Relaxed point defects in Be4BS4P (R3m)

Each is one defect in a periodic cell, named by the atoms that it adds and removes. Nearby atoms may have rearranged, and its site needn't be the most stable one. Unless it was free, the lattice is the bulk crystal's, which may come from another functional.

Li in place of one Be atom (B9Be35LiP9S36, charge +1, atomic moments summing to 1.3 μB), loosely relaxed in r2SCAN:
90
Lattice="-5.0559 -8.7571 0 5.0559 -8.7571 0 1.6853 -4.865 14.08" pbc="T T T"
S -1.69 -14.736 2.02
S -3.477 -11.618 2.032
S 0.136 -11.595 2.013
S -0.006 -17.517 2.064
S 1.673 -14.596 2.057
S 3.369 -11.678 2.062
S -1.697 -8.759 2.059
S 1.682 -8.756 2.06
S -0.013 -5.839 2.062
Li -1.686 -12.655 2.747
Be -0.013 -15.589 2.805
Be 1.691 -12.659 2.816
Be -3.397 -9.735 2.803
Be -0.023 -9.714 2.823
Be 3.365 -9.733 2.815
Be -1.697 -6.813 2.806
Be 1.66 -6.808 2.82
Be -0.011 -3.893 2.811
P 0.005 -15.579 4.996
P 1.697 -12.652 4.998
P -3.374 -9.717 4.996
P -0.003 -9.719 5
P 3.364 -9.729 4.998
P -1.691 -6.809 4.993
P 1.674 -6.815 4.999
P -0.013 -3.899 4.998
P -1.692 -12.647 5.259
B -0.003 -17.518 5.646
B 1.687 -14.597 5.643
B 3.374 -11.67 5.646
B 1.687 -8.756 5.646
B -1.686 -8.749 5.644
B -0.004 -5.84 5.646
B -1.68 -14.647 5.658
B 0.049 -11.651 5.656
B -3.421 -11.644 5.658
S -0.004 -17.516 7.638
S 1.685 -14.597 7.635
S 3.369 -11.675 7.638
S -1.688 -8.755 7.636
S 1.684 -8.757 7.638
S -0.004 -5.839 7.638
S -1.685 -14.605 7.656
S -3.381 -11.671 7.656
S 0.007 -11.672 7.652
Be 1.685 -18.471 8.397
Be 0.015 -15.578 8.397
Be 3.373 -15.568 8.391
Be 1.7 -12.658 8.392
Be 5.044 -12.658 8.396
Be -1.684 -12.649 8.407
Be 0 -9.716 8.393
Be 3.372 -9.73 8.394
Be 1.673 -6.818 8.396
S 1.694 -18.484 10.475
S 0.012 -15.571 10.475
S 3.383 -15.568 10.469
S -1.672 -12.648 10.474
S 1.695 -12.649 10.466
S 5.066 -12.65 10.472
S 0.011 -9.731 10.467
S 3.383 -9.728 10.474
S 1.695 -6.811 10.473
Be 1.691 -20.433 11.215
Be 0.004 -17.515 11.238
Be 3.379 -17.515 11.212
Be -1.679 -14.596 11.217
Be 1.692 -14.593 11.212
Be 5.061 -14.596 11.221
Be 0.009 -11.675 11.22
Be 3.373 -11.675 11.214
Be 1.691 -8.76 11.217
S 1.697 -20.439 13.288
S 0.006 -17.514 13.324
S 3.385 -17.52 13.288
S -1.68 -14.591 13.292
S 1.69 -14.586 13.289
S 5.062 -14.596 13.303
S 0.007 -11.677 13.301
S 3.369 -11.678 13.291
S 1.688 -8.761 13.293
Be 1.71 -16.531 14.022
Be -0.002 -13.623 14.038
Be 3.373 -13.621 14.035
Be -1.686 -10.705 14.035
Be 1.686 -10.702 14.042
Be 5.062 -10.729 14.034
Be 0.004 -7.787 14.039
Be 3.353 -7.772 14.048
Be 1.689 -4.866 14.043

Li in place of one Be atom (B9Be35LiP9S36, charge +3), loosely relaxed in r2SCAN:
90
Lattice="-5.0559 -8.7571 0 5.0559 -8.7571 0 1.6853 -4.865 14.08" pbc="T T T"
S 1.212 -2.691 1.942
S 3.372 -11.567 2.006
S 0.4 -11.523 1.968
S -1.702 -8.834 2.048
S -0.133 -17.247 2.073
S 1.706 -14.596 2.062
S 1.761 -8.542 2.076
S -0.003 -5.842 2.064
Li -1.737 -11.401 2.798
Be -3.56 -9.575 2.795
Be 0.119 -9.615 2.808
Be 3.356 -9.629 2.84
Be -1.682 -6.863 2.833
Be 1.752 -12.732 2.869
Be -0.081 -3.972 2.861
Be -0.024 -15.36 2.977
S -1.694 -13.813 2.959
Be 1.693 -6.629 2.981
P -1.683 -12.939 5.015
P 1.728 -12.746 4.997
P -3.379 -9.804 4.965
P 0 -9.814 4.976
P 3.369 -9.796 5.005
P -1.68 -6.9 5.006
P -0.033 -3.985 5.002
P 0.023 -15.669 5.091
P 1.671 -6.916 5.092
B -3.394 -11.778 5.564
B 0.049 -11.79 5.564
B -1.675 -8.846 5.636
B 0.012 -17.615 5.674
B 1.716 -14.689 5.69
B 3.383 -11.738 5.662
B 1.685 -8.866 5.669
B -0.003 -5.919 5.687
B -1.673 -14.788 5.794
S 0.012 -17.599 7.646
S -3.349 -11.769 7.562
S -0.01 -11.778 7.556
S 3.377 -11.739 7.633
S -1.683 -8.835 7.613
S 1.681 -8.845 7.643
S -1.681 -14.707 7.716
S 1.702 -14.669 7.655
S -0.004 -5.908 7.653
Be -0.01 -9.82 8.35
Be 1.698 -18.564 8.365
Be 0.031 -15.655 8.428
Be 3.379 -15.641 8.397
Be -1.68 -12.727 8.371
Be 1.689 -12.715 8.368
Be 5.062 -12.715 8.37
Be 3.378 -9.792 8.397
Be 1.662 -6.899 8.419
S -1.672 -12.668 10.44
S 1.689 -12.67 10.442
S 5.071 -12.667 10.448
S 0.007 -9.778 10.424
S 1.687 -18.507 10.453
S 0.016 -15.584 10.497
S 3.386 -15.597 10.466
S 3.391 -9.743 10.474
S 1.686 -6.841 10.48
Be 1.703 -20.452 11.159
Be 0.008 -17.51 11.219
Be 3.388 -17.55 11.163
Be -1.693 -14.603 11.195
Be 1.707 -14.606 11.201
Be 5.059 -14.61 11.198
Be 0.006 -11.7 11.199
Be 3.365 -11.699 11.158
Be 1.673 -8.794 11.17
S 3.399 -17.524 13.246
S 1.659 -8.767 13.249
S 1.704 -20.399 13.273
S 1.711 -14.557 13.288
S 5.056 -14.564 13.29
S -1.711 -14.541 13.278
S 0.007 -11.678 13.297
S 3.359 -11.654 13.273
S -0.004 -17.438 13.382
Be 5.051 -10.658 13.55
Be 1.779 -16.497 13.985
Be -0.004 -13.626 14.012
Be 3.39 -13.588 14.039
Be 6.704 -13.572 14.037
Be -1.665 -10.681 14.025
Be 1.669 -10.682 14.027
Be -0.004 -7.758 13.962
Be 3.256 -7.714 13.979

Li in place of one Be atom (B9Be35LiP9S36, atomic moments summing to 0.6 μB), loosely relaxed in r2SCAN:
90
Lattice="-5.0559 -8.7571 0 5.0559 -8.7571 0 1.6853 -4.865 14.08" pbc="T T T"
S -1.693 -14.727 2.023
S -3.487 -11.615 2.029
S -0.003 -17.516 2.067
S 1.677 -14.595 2.067
S 3.357 -11.681 2.068
S 0.065 -11.637 2.053
S -1.69 -8.761 2.068
S 1.673 -8.766 2.068
S -0.005 -5.84 2.066
Li -1.72 -12.678 2.746
Be -0.008 -15.582 2.785
Be 1.683 -12.635 2.791
Be -3.384 -9.732 2.788
Be 0.012 -9.739 2.792
Be 3.371 -9.731 2.798
Be -1.686 -6.812 2.797
Be 1.693 -6.832 2.785
Be -0.011 -3.878 2.786
P 0.01 -15.571 4.993
P 1.7 -12.651 4.994
P -3.365 -9.719 4.994
P 0.003 -9.721 4.992
P 3.376 -9.723 4.998
P -1.676 -6.803 4.997
P 1.692 -6.815 4.991
P -0.005 -3.888 4.992
P -1.678 -12.638 5.246
B 0 -17.513 5.629
B -1.679 -14.639 5.644
B 1.687 -14.594 5.63
B 3.368 -11.668 5.628
B -3.417 -11.644 5.645
B 1.683 -8.757 5.626
B -1.684 -8.748 5.63
B 0.007 -5.834 5.627
B 0.043 -11.651 5.653
S -0.002 -17.513 7.635
S 1.689 -14.596 7.636
S 3.372 -11.67 7.633
S -1.686 -8.751 7.636
S 1.688 -8.755 7.632
S 0 -5.836 7.634
S -1.683 -14.606 7.657
S -3.382 -11.665 7.657
S 0.016 -11.666 7.655
Be 1.691 -18.465 8.396
Be 0.023 -15.576 8.395
Be 3.379 -15.565 8.39
Be 1.709 -12.656 8.392
Be 5.047 -12.655 8.393
Be -1.676 -12.644 8.399
Be 0.007 -9.71 8.392
Be 3.377 -9.726 8.391
Be 1.677 -6.817 8.392
S 1.695 -18.484 10.476
S 0.013 -15.57 10.476
S 3.384 -15.567 10.473
S 1.697 -12.65 10.471
S -1.672 -12.647 10.469
S 5.068 -12.649 10.473
S 0.01 -9.729 10.471
S 3.383 -9.729 10.473
S 1.696 -6.809 10.474
Be 1.692 -20.432 11.225
Be 0.003 -17.515 11.246
Be 3.376 -17.513 11.228
Be -1.678 -14.595 11.225
Be 1.692 -14.596 11.228
Be 5.061 -14.595 11.231
Be 0.008 -11.675 11.228
Be 3.373 -11.675 11.224
Be 1.69 -8.76 11.224
S 1.691 -20.439 13.293
S -0.003 -17.519 13.318
S 3.372 -17.519 13.3
S -1.685 -14.593 13.295
S 1.684 -14.596 13.3
S 5.056 -14.598 13.308
S 0 -11.679 13.304
S 3.364 -11.684 13.293
S 1.678 -8.763 13.294
Be 1.685 -16.542 14.066
Be -0.004 -13.628 14.053
Be 3.361 -13.626 14.056
Be -1.693 -10.704 14.053
Be 1.681 -10.706 14.051
Be 5.048 -10.73 14.053
Be -0.008 -7.79 14.056
Be 3.345 -7.779 14.056
Be 1.683 -4.867 14.054

Li in place of one Be atom (B9Be35LiP9S36, charge +2, atomic moments summing to 0.7 μB), loosely relaxed in r2SCAN:
90
Lattice="-5.0559 -8.7571 0 5.0559 -8.7571 0 1.6853 -4.865 14.08" pbc="T T T"
S 3.36 -11.598 2.031
S 0.255 -11.541 1.973
S 1.406 -2.73 1.968
S -0.114 -17.284 2.071
S 1.686 -14.573 2.065
S -1.694 -8.764 2.05
S 1.762 -8.558 2.072
S 0.012 -5.809 2.064
Be 1.74 -12.666 2.823
Be 3.367 -9.663 2.823
Be -3.519 -9.586 2.761
Be 0.102 -9.604 2.777
Be -1.676 -6.817 2.821
Be -0.048 -3.891 2.813
Be -0.018 -15.382 2.966
S -1.683 -13.857 2.971
Be 1.701 -6.629 2.967
Li -1.715 -11.27 3.147
P -1.678 -12.973 5.026
P 1.727 -12.743 4.985
P -3.371 -9.803 4.961
P -0.004 -9.817 4.968
P 3.368 -9.804 4.999
P -1.682 -6.896 5
P -0.024 -3.985 4.98
P 0.031 -15.685 5.083
P 1.668 -6.925 5.083
B -3.414 -11.783 5.548
B 0.047 -11.802 5.549
B 3.375 -11.745 5.634
B -1.689 -8.846 5.624
B -0.003 -17.623 5.657
B 1.701 -14.687 5.669
B 1.674 -8.871 5.651
B -0.017 -5.926 5.664
B -1.681 -14.82 5.784
S 0.007 -17.608 7.643
S -3.351 -11.774 7.559
S -0.018 -11.781 7.552
S 3.371 -11.744 7.624
S 1.673 -8.852 7.639
S -1.688 -8.831 7.615
S -0.008 -5.907 7.648
S -1.684 -14.715 7.714
S 1.695 -14.666 7.65
Be -0.013 -9.819 8.347
Be 1.702 -18.569 8.355
Be 0.035 -15.66 8.414
Be 3.378 -15.637 8.389
Be -1.68 -12.731 8.365
Be 1.69 -12.716 8.359
Be 5.062 -12.715 8.359
Be 3.375 -9.803 8.384
Be 1.659 -6.902 8.41
S 1.69 -18.512 10.446
S -1.671 -12.671 10.44
S 1.686 -12.67 10.441
S 5.069 -12.669 10.446
S 0.005 -9.771 10.431
S 0.017 -15.586 10.487
S 3.383 -15.595 10.466
S 3.385 -9.746 10.466
S 1.685 -6.841 10.479
Be 1.702 -20.455 11.161
Be 0.007 -17.517 11.203
Be 3.383 -17.546 11.179
Be -1.691 -14.607 11.2
Be 1.702 -14.606 11.205
Be 5.057 -14.612 11.205
Be 0.004 -11.695 11.203
Be 3.362 -11.699 11.158
Be 1.674 -8.79 11.188
S 1.704 -20.409 13.273
S -0.004 -17.45 13.338
S 3.39 -17.515 13.26
S 1.705 -14.557 13.29
S 5.055 -14.572 13.294
S -1.704 -14.546 13.281
S 0.005 -11.666 13.297
S 3.357 -11.658 13.272
S 1.668 -8.755 13.266
Be 5.051 -10.663 13.541
Be 1.748 -16.502 13.997
Be -0.004 -13.613 14.024
Be 3.39 -13.593 14.044
Be 6.708 -13.585 14.045
Be -1.673 -10.674 14.038
Be 1.672 -10.672 14.039
Be -0.006 -7.763 14.008
Be 3.288 -7.721 14.007
